Relaxed crystal structures

Ba3CoO5 (Pnma), relaxed in r2SCAN:
{"group": "Pnma", "cell": {"a": 10.439, "b": 8.148, "c": 7.409}, "sites": [["Ba", "4c", 0.0225, 0.25, 0.6141], ["Ba", "8d", 0.1831, 0.0246, 0.0847], ["Co", "4c", 0.9071, 0.25, 0.1933], ["O", "4c", 0.2742, 0.25, 0.836], ["O", "4c", 0.9928, 0.25, 0.9853], ["O", "4c", 0.7368, 0.25, 0.1443], ["O", "8d", 0.9436, 0.0651, 0.3088]]}

Ba6Sm2CoAl3O15 (Cc), relaxed in r2SCAN:
{"group": "Cc", "cell": {"a": 11.654, "b": 19.884, "c": 6.995, "beta": 90.89}, "sites": [["Ba", "4a", 0, 0.003, 0], ["Ba", "4a", 0.0019, 0.3335, 0.0207], ["Ba", "4a", 0.0051, 0.174, 0.3287], ["Ba", "4a", 0.2211, 0.2622, 0.6553], ["Ba", "4a", 0.2381, 0.4132, 0.3295], ["Ba", "4a", 0.2592, 0.0859, 0.8149], ["Sm", "4a", 0.0015, 0.4791, 0.6482], ["Sm", "4a", 0.2845, 0.2395, 0.1531], ["Co", "4a", 0.0002, 0.3362, 0.483], ["Al", "4a", 0.0047, 0.1818, 0.8203], ["Al", "4a", 0.227, 0.4114, 0.8368], ["Al", "4a", 0.2773, 0.0885, 0.3124], ["O", "4a", 0.0005, 0.417, 0.3312], ["O", "4a", 0.0218, 0.1037, 0.7092], ["O", "4a", 0.1159, 0.2955, 0.3255], ["O", "4a", 0.1226, 0.198, 0.977], ["O", "4a", 0.1246, 0.3842, 0.6567], ["O", "4a", 0.1364, 0.4664, 0.9629], ["O", "4a", 0.1579, 0.0443, 0.2285], ["O", "4a", 0.2411, 0.164, 0.421], ["O", "4a", 0.2632, 0.3413, 0.9807], ["O", "4a", 0.348, 0.4501, 0.7407], ["O", "4a", 0.3694, 0.0359, 0.4486], ["O", "4a", 0.3731, 0.3076, 0.4298], ["O", "4a", 0.3754, 0.1194, 0.1378], ["O", "4a", 0.3828, 0.2046, 0.8432], ["O", "4a", 0.492, 0.2483, 0.1542]]}
